Relaxed crystal structures

Zn5CN2 (R-3m), relaxed in r2SCAN+rVV10:
{"group": "R-3m", "cell": {"a": 3.056, "c": 40.655}, "sites": [["Zn", "3a", 0, 0, 0], ["Zn", "6c", 0, 0, 0.0596], ["Zn", "6c", 0, 0, 0.2253], ["C", "3b", 0, 0, 0.5], ["N", "6c", 0, 0, 0.4698]]}

Zn5CN2 (I-4m2), relaxed in r2SCAN+rVV10:
{"group": "I-4m2", "cell": {"a": 3.582, "c": 14.778}, "sites": [["C", "2a", 0, 0, 0], ["N", "4e", 0, 0, 0.3258], ["Zn", "2c", 0, 0.5, 0.25], ["Zn", "4f", 0, 0.5, 0.0598], ["Zn", "4f", 0, 0.5, 0.8722]]}

Zn2C (Pn-3m), relaxed in r2SCAN+rVV10:
{"group": "Pn-3m", "origin": 1, "cell": {"a": 4.436}, "sites": [["C", "2a", 0, 0, 0], ["Zn", "4b", 0.25, 0.25, 0.25]]}

Zn5CN2 (C222), relaxed in r2SCAN+rVV10:
{"group": "C222", "cell": {"a": 4.601, "b": 100.995, "c": 4.601}, "sites": [["C", "2a", 0, 0, 0], ["C", "2c", 0.5, 0, 0.5], ["N", "4g", 0, 0.0121, 0], ["N", "4h", 0, 0.5121, 0.5], ["Zn", "8l", 0.2503, 0.0233, 0.2498], ["N", "4h", 0, 0.0344, 0.5], ["N", "4g", 0, 0.5344, 0], ["C", "4h", 0, 0.0465, 0.5], ["C", "4g", 0, 0.5465, 0], ["N", "4h", 0, 0.0586, 0.5], ["N", "4g", 0, 0.5586, 0], ["Zn", "8l", 0.2467, 0.0698, 0.7519], ["N", "4g", 0, 0.0813, 0], ["N", "4h", 0, 0.5805, 0.5], ["C", "4g", 0, 0.0934, 0], ["C", "4h", 0, 0.5926, 0.5], ["N", "4g", 0, 0.1056, 0], ["N", "4h", 0, 0.6047, 0.5], ["Zn", "8l", 0.2866, 0.117, 0.2164], ["Zn", "8l", 0.2358, 0.1321, 0.6704], ["Zn", "8l", 0.2515, 0.1444, 0.1588], ["Zn", "8l", 0.2535, 0.1579, 0.6629], ["Zn", "8l", 0.2463, 0.1712, 0.1634], ["Zn", "8l", 0.2515, 0.1843, 0.6626], ["Zn", "8l", 0.2502, 0.1974, 0.1646], ["Zn", "8l", 0.2485, 0.2106, 0.6657], ["Zn", "8l", 0.2508, 0.2237, 0.1653], ["Zn", "8l", 0.2498, 0.2369, 0.6658], ["Zn", "4k", 0.25, 0.25, 0.1662]]}

Zn5CN2 (P1), relaxed in r2SCAN+rVV10:
{"group": "P1", "cell": {"a": 4.542, "b": 5.264, "c": 45.674, "alpha": 88.39, "beta": 88.29, "gamma": 90.02}, "sites": [["Zn", "1a", 0, 0, 0], ["Zn", "1a", 0.4911, 0.2004, 0.0484], ["Zn", "1a", 0.973, 0.4096, 0.0943], ["Zn", "1a", 0.46, 0.6124, 0.1413], ["Zn", "1a", 0.9457, 0.8171, 0.1879], ["Zn", "1a", 0.4317, 0.0208, 0.2348], ["Zn", "1a", 0.9182, 0.2254, 0.2814], ["Zn", "1a", 0.4031, 0.4281, 0.3284], ["Zn", "1a", 0.8941, 0.6376, 0.3743], ["Zn", "1a", 0.3739, 0.8376, 0.4228], ["C", "1a", 0.248, 0.4948, 0.0042], ["C", "1a", 0.7368, 0.7055, 0.0471], ["C", "1a", 0.2218, 0.9083, 0.0948], ["C", "1a", 0.7079, 0.1131, 0.1411], ["C", "1a", 0.1938, 0.3168, 0.188], ["C", "1a", 0.6799, 0.521, 0.2347], ["C", "1a", 0.166, 0.7248, 0.2816], ["C", "1a", 0.6521, 0.9296, 0.3279], ["C", "1a", 0.1385, 0.1323, 0.3757], ["C", "1a", 0.6229, 0.3435, 0.4184], ["N", "1a", 0.249, 0.275, 0.0137], ["N", "1a", 0.258, 0.7083, 0.9935], ["N", "1a", 0.7348, 0.4959, 0.0594], ["N", "1a", 0.74, 0.9158, 0.035], ["N", "1a", 0.2189, 0.6973, 0.1067], ["N", "1a", 0.2272, 0.1193, 0.0829], ["N", "1a", 0.7052, 0.9029, 0.1533], ["N", "1a", 0.7121, 0.3233, 0.129], ["N", "1a", 0.191, 0.1065, 0.2001], ["N", "1a", 0.1982, 0.5272, 0.1759], ["N", "1a", 0.6773, 0.3107, 0.2468], ["N", "1a", 0.6841, 0.7314, 0.2226], ["N", "1a", 0.1632, 0.5146, 0.2937], ["N", "1a", 0.1704, 0.935, 0.2694], ["N", "1a", 0.6507, 0.7186, 0.3398], ["N", "1a", 0.6562, 0.1406, 0.316], ["N", "1a", 0.1343, 0.9222, 0.3878], ["N", "1a", 0.1438, 0.3418, 0.3633], ["N", "1a", 0.6259, 0.1305, 0.4292], ["N", "1a", 0.6303, 0.5633, 0.4089], ["Zn", "1a", 0.6812, 0.1072, 0.4743], ["Zn", "1a", 0.6667, 0.6045, 0.483], ["Zn", "1a", 0.1677, 0.3512, 0.4834], ["Zn", "1a", 0.1677, 0.8487, 0.4805], ["Zn", "1a", -0.0171, 0.0909, 0.5333], ["Zn", "1a", -0.015, 0.5935, 0.5335], ["Zn", "1a", 0.4862, 0.3408, 0.533], ["Zn", "1a", 0.4841, 0.8461, 0.5321], ["Zn", "1a", 0.634, 0.08, 0.5833], ["Zn", "1a", 0.6328, 0.5802, 0.5838], ["Zn", "1a", 0.1341, 0.3307, 0.5839], ["Zn", "1a", 0.1345, 0.8302, 0.5836], ["Zn", "1a", 0.9503, 0.0683, 0.635], ["Zn", "1a", 0.9519, 0.5683, 0.6342], ["Zn", "1a", 0.4512, 0.3176, 0.6345], ["Zn", "1a", 0.4513, 0.8192, 0.6338], ["Zn", "1a", 0.601, 0.056, 0.6861], ["Zn", "1a", 0.6008, 0.5566, 0.6852], ["Zn", "1a", 0.1006, 0.306, 0.686], ["Zn", "1a", 0.1013, 0.806, 0.6854], ["Zn", "1a", 0.9169, 0.0437, 0.7376], ["Zn", "1a", 0.918, 0.5441, 0.7366], ["Zn", "1a", 0.4179, 0.2934, 0.737], ["Zn", "1a", 0.4175, 0.7941, 0.7366], ["Zn", "1a", 0.5675, 0.0308, 0.7888], ["Zn", "1a", 0.5676, 0.5323, 0.7876], ["Zn", "1a", 0.0664, 0.2818, 0.7883], ["Zn", "1a", 0.0683, 0.7815, 0.7883], ["Zn", "1a", 0.8839, 0.0189, 0.8394], ["Zn", "1a", 0.8849, 0.5197, 0.8386], ["Zn", "1a", 0.3855, 0.2696, 0.8383], ["Zn", "1a", 0.3834, 0.7703, 0.8394], ["Zn", "1a", 0.5355, 0.0041, 0.8903], ["Zn", "1a", 0.5343, 0.5081, 0.8884], ["Zn", "1a", 0.0344, 0.2567, 0.8889], ["Zn", "1a", 0.038, 0.7583, 0.8909], ["Zn", "1a", 0.8481, 0, 0.9422], ["Zn", "1a", 0.8473, 0.4967, 0.939], ["Zn", "1a", 0.3486, 0.2443, 0.9394], ["Zn", "1a", 0.3596, 0.741, 0.9489]]}

Zn5CN2 (P-4m2), relaxed in r2SCAN+rVV10:
{"group": "P-4m2", "cell": {"a": 3.327, "c": 98.487}, "sites": [["Zn", "1a", 0, 0, 0], ["Zn", "2f", 0.5, 0.5, 0.0471], ["Zn", "2e", 0, 0, 0.0941], ["Zn", "2f", 0.5, 0.5, 0.1412], ["Zn", "2e", 0, 0, 0.1882], ["N", "2g", 0, 0.5, 0.0111], ["C", "2g", 0, 0.5, 0.0235], ["N", "2g", 0, 0.5, 0.0359], ["N", "2g", 0, 0.5, 0.9418], ["C", "2g", 0, 0.5, 0.9294], ["N", "2g", 0, 0.5, 0.917], ["N", "2g", 0, 0.5, 0.1052], ["C", "2g", 0, 0.5, 0.1176], ["N", "2g", 0, 0.5, 0.1301], ["N", "2g", 0, 0.5, 0.8477], ["C", "2g", 0, 0.5, 0.8353], ["N", "2g", 0, 0.5, 0.8229], ["N", "2g", 0, 0.5, 0.1994], ["C", "2g", 0, 0.5, 0.2118], ["N", "2g", 0, 0.5, 0.2242], ["Zn", "2f", 0.5, 0.5, 0.2363], ["Zn", "2e", 0, 0, 0.2509], ["Zn", "2f", 0.5, 0.5, 0.2633], ["Zn", "2e", 0, 0, 0.2768], ["Zn", "2f", 0.5, 0.5, 0.29], ["Zn", "2e", 0, 0, 0.3029], ["Zn", "2f", 0.5, 0.5, 0.3162], ["Zn", "2e", 0, 0, 0.3293], ["Zn", "2f", 0.5, 0.5, 0.3424], ["Zn", "2e", 0, 0, 0.3556], ["Zn", "2f", 0.5, 0.5, 0.3687], ["Zn", "2e", 0, 0, 0.3817], ["Zn", "2f", 0.5, 0.5, 0.395], ["Zn", "2e", 0, 0, 0.4081], ["Zn", "2f", 0.5, 0.5, 0.4212], ["Zn", "2e", 0, 0, 0.4343], ["Zn", "2f", 0.5, 0.5, 0.4474], ["Zn", "2e", 0, 0, 0.4606], ["Zn", "2f", 0.5, 0.5, 0.4738], ["Zn", "2e", 0, 0, 0.4868], ["Zn", "1c", 0.5, 0.5, 0.5]]}

Zn (I4/mmm), relaxed in r2SCAN+rVV10:
{"group": "I4/mmm", "cell": {"a": 3.348, "c": 2.575}, "sites": [["Zn", "2a", 0, 0, 0]]}

Zn5CN2 (I-4m2), relaxed in r2SCAN+rVV10:
{"group": "I-4m2", "cell": {"a": 3.31, "c": 199.798}, "sites": [["Zn", "2a", 0, 0, 0], ["Zn", "2c", 0, 0.5, 0.25], ["Zn", "4e", 0, 0, 0.013], ["Zn", "4e", 0, 0, 0.026], ["Zn", "4e", 0, 0, 0.0391], ["Zn", "4e", 0, 0, 0.0521], ["Zn", "4e", 0, 0, 0.0651], ["Zn", "4e", 0, 0, 0.0781], ["Zn", "4e", 0, 0, 0.0912], ["Zn", "4e", 0, 0, 0.1042], ["Zn", "4e", 0, 0, 0.1176], ["Zn", "4e", 0, 0, 0.376], ["Zn", "4e", 0, 0, 0.3891], ["Zn", "4e", 0, 0, 0.4023], ["Zn", "4e", 0, 0, 0.4154], ["Zn", "4e", 0, 0, 0.4284], ["Zn", "4e", 0, 0, 0.4414], ["Zn", "4e", 0, 0, 0.4545], ["Zn", "4e", 0, 0, 0.4674], ["Zn", "4e", 0, 0, 0.4805], ["Zn", "4e", 0, 0, 0.4935], ["Zn", "4f", 0, 0.5, 0.1569], ["Zn", "4f", 0, 0.5, 0.2035], ["Zn", "4f", 0, 0.5, 0.6335], ["Zn", "4f", 0, 0.5, 0.6802], ["Zn", "4f", 0, 0.5, 0.7267], ["C", "4e", 0, 0, 0.1453], ["C", "4e", 0, 0, 0.1918], ["C", "4e", 0, 0, 0.2384], ["C", "4e", 0, 0, 0.2849], ["C", "4e", 0, 0, 0.3315], ["N", "4e", 0, 0, 0.1391], ["N", "4e", 0, 0, 0.1514], ["N", "4e", 0, 0, 0.1857], ["N", "4e", 0, 0, 0.1979], ["N", "4e", 0, 0, 0.2322], ["N", "4e", 0, 0, 0.2445], ["N", "4e", 0, 0, 0.2788], ["N", "4e", 0, 0, 0.291], ["N", "4e", 0, 0, 0.3253], ["N", "4e", 0, 0, 0.3376]]}

Zn5CN2 (P2221), relaxed in r2SCAN+rVV10:
{"group": "P222_1", "cell": {"a": 4.62, "b": 51.33, "c": 4.552}, "sites": [["C", "2a", 0.25, 0, 0], ["N", "4e", 0.25, 0.0238, 0], ["Zn", "2c", 0, 0.0458, 0.25], ["Zn", "2d", 0.5, 0.9542, 0.25], ["N", "4e", 0.75, 0.0679, 0], ["C", "4e", 0.7503, 0.0917, 0.0001], ["N", "4e", 0.7506, 0.1155, 0.0004], ["Zn", "2d", 0.5, 0.1375, 0.25], ["Zn", "2c", 0, 0.8624, 0.25], ["N", "4e", 0.2518, 0.1596, -0.0017], ["C", "4e", 0.256, 0.1834, -0.003], ["N", "4e", 0.259, 0.2072, -0.0025], ["Zn", "2c", 0, 0.228, 0.25], ["Zn", "2d", 0.5, 0.7685, 0.25], ["Zn", "4e", 0.8231, 0.2666, -0.0134], ["Zn", "4e", 0.337, 0.2913, 0.0085], ["Zn", "4e", 0.8383, 0.3178, -0.0037], ["Zn", "4e", 0.335, 0.3442, 0.0007], ["Zn", "4e", 0.8358, 0.3703, 0.0008], ["Zn", "4e", 0.3349, 0.396, -0.0011], ["Zn", "4e", 0.8334, 0.4223, 0.0007], ["Zn", "4e", 0.3345, 0.4482, 0], ["Zn", "4e", 0.8341, 0.474, -0.0002], ["Zn", "2b", 0.3332, 0.5, 0]]}

Zn5CN2 (P21), relaxed in r2SCAN+rVV10:
{"group": "P2_1", "cell": {"a": 5.23, "b": 4.533, "c": 46.205, "beta": 90.27}, "sites": [["Zn", "2a", 0.1069, 0.1506, 0.0233], ["Zn", "2a", 0.3216, 0.651, 0.0697], ["Zn", "2a", 0.5345, 0.1499, 0.1165], ["Zn", "2a", 0.7537, 0.6543, 0.1622], ["Zn", "2a", 0.9657, 0.1502, 0.2102], ["C", "2a", 0.6071, 0.4013, 0.0232], ["C", "2a", 0.821, 0.9014, 0.0699], ["C", "2a", 0.0357, 0.4014, 0.116], ["C", "2a", 0.2486, 0.9027, 0.1634], ["C", "2a", 0.4678, 0.4028, 0.2061], ["N", "2a", 0.4006, 0.4012, 0.0355], ["N", "2a", 0.8137, 0.401, 0.0109], ["N", "2a", 0.6146, 0.901, 0.0822], ["N", "2a", 0.0273, 0.9012, 0.0575], ["N", "2a", 0.8284, 0.4024, 0.1281], ["N", "2a", 0.243, 0.4008, 0.1039], ["N", "2a", 0.0418, 0.9022, 0.1757], ["N", "2a", 0.4545, 0.9024, 0.1509], ["N", "2a", 0.2567, 0.4127, 0.2168], ["N", "2a", 0.6854, 0.4023, 0.1964], ["Zn", "2a", 0.2394, 0.5, 0.2609], ["Zn", "2a", 0.7385, 0.4889, 0.2703], ["Zn", "2a", 0.4856, -0.01, 0.2708], ["Zn", "2a", 0.9829, -0.0126, 0.2679], ["Zn", "2a", 0.4904, 0.3238, 0.3201], ["Zn", "2a", 0.9958, 0.3219, 0.3188], ["Zn", "2a", 0.2412, -0.1796, 0.32], ["Zn", "2a", 0.7434, -0.1774, 0.3201], ["Zn", "2a", 0.2437, 0.4886, 0.3702], ["Zn", "2a", 0.7441, 0.4878, 0.3709], ["Zn", "2a", 0.4946, -0.0103, 0.3704], ["Zn", "2a", 0.994, -0.0101, 0.3701], ["Zn", "2a", 0.4962, 0.3256, 0.422], ["Zn", "2a", 0.9972, 0.3253, 0.4211], ["Zn", "2a", 0.2463, -0.1774, 0.4212], ["Zn", "2a", 0.7465, -0.1756, 0.4206], ["Zn", "2a", 0.2485, 0.4792, 0.4752], ["Zn", "2a", 0.7492, 0.4798, 0.4743], ["Zn", "2a", 0.499, -0.0207, 0.4714], ["Zn", "2a", 0.9985, -0.0201, 0.4713]]}

Zn5CN2 (P3), relaxed in r2SCAN+rVV10:
{"group": "P3", "cell": {"a": 5.586, "c": 33.211}, "sites": [["Zn", "1a", 0, 0, 0], ["Zn", "3d", 0.5016, 0.0046, -0.017], ["N", "3d", 0.3161, -0.0131, 0.0334], ["C", "3d", 0.3303, -0.0052, 0.0699], ["N", "3d", 0.3341, 0.0009, 0.107], ["Zn", "3d", 0.6661, 0.0002, 0.1389], ["N", "1a", 0, 0, 0.1735], ["N", "1b", "1/3", "2/3", 0.1739], ["N", "1c", "2/3", "1/3", 0.174], ["C", "1a", 0, 0, 0.2102], ["C", "1b", "1/3", "2/3", 0.2106], ["C", "1c", "2/3", "1/3", 0.2107], ["N", "1a", 0, 0, 0.2473], ["N", "1b", "1/3", "2/3", 0.2478], ["N", "1c", "2/3", "1/3", 0.2478], ["Zn", "3d", 0.3331, 0, 0.2794], ["N", "3d", 0.6666, -0.0002, 0.3145], ["C", "3d", 0.6665, 0.0004, 0.3512], ["N", "3d", 0.6653, 0.001, 0.3886], ["Zn", "3d", 0.3244, -0.0012, 0.4192], ["Zn", "1a", 0, 0, 0.4813], ["Zn", "3d", 0.4811, -0.0018, 0.4878], ["Zn", "1b", "1/3", "2/3", 0.5504], ["Zn", "3d", 0.8524, 0.6725, 0.5494], ["Zn", "1a", 0, 0, 0.6127], ["Zn", "3d", 0.4995, 0.0022, 0.6127], ["Zn", "1b", "1/3", "2/3", 0.6756], ["Zn", "3d", 0.8315, 0.6672, 0.6756], ["Zn", "1a", 0, 0, 0.7384], ["Zn", "3d", 0.5009, -0.0001, 0.7383], ["Zn", "1b", "1/3", "2/3", 0.8008], ["Zn", "3d", 0.8318, 0.6661, 0.8008], ["Zn", "1a", 0, 0, 0.8626], ["Zn", "3d", 0.5016, 0.0041, 0.8634], ["Zn", "1b", "1/3", "2/3", 0.9243], ["Zn", "3d", 0.853, 0.6844, 0.9255]]}

Zn5CN2 (P2221), relaxed in r2SCAN+rVV10:
{"group": "P222_1", "cell": {"a": 4.647, "b": 31.591, "c": 4.441}, "sites": [["Zn", "2a", 0.1637, 0, 0], ["Zn", "2c", 0, 0.2717, 0.25], ["Zn", "2c", 0, 0.5748, 0.25], ["Zn", "2d", 0.5, 0.4251, 0.25], ["Zn", "2d", 0.5, 0.7226, 0.25], ["Zn", "4e", 0.1632, 0.1729, 0.9945], ["Zn", "4e", 0.1655, 0.086, 0.999], ["Zn", "4e", 0.3216, 0.214, 0.4895], ["Zn", "4e", 0.3353, 0.0428, 0.4996], ["Zn", "4e", 0.3384, 0.1295, 0.4977], ["C", "2b", 0.7495, 0.5, 0], ["C", "4e", 0.2444, 0.3502, 0.0034], ["N", "4e", 0.2415, 0.3115, 0.0034], ["N", "4e", 0.2484, 0.3889, 0.0016], ["N", "4e", 0.2506, 0.4614, 0.5004]]}
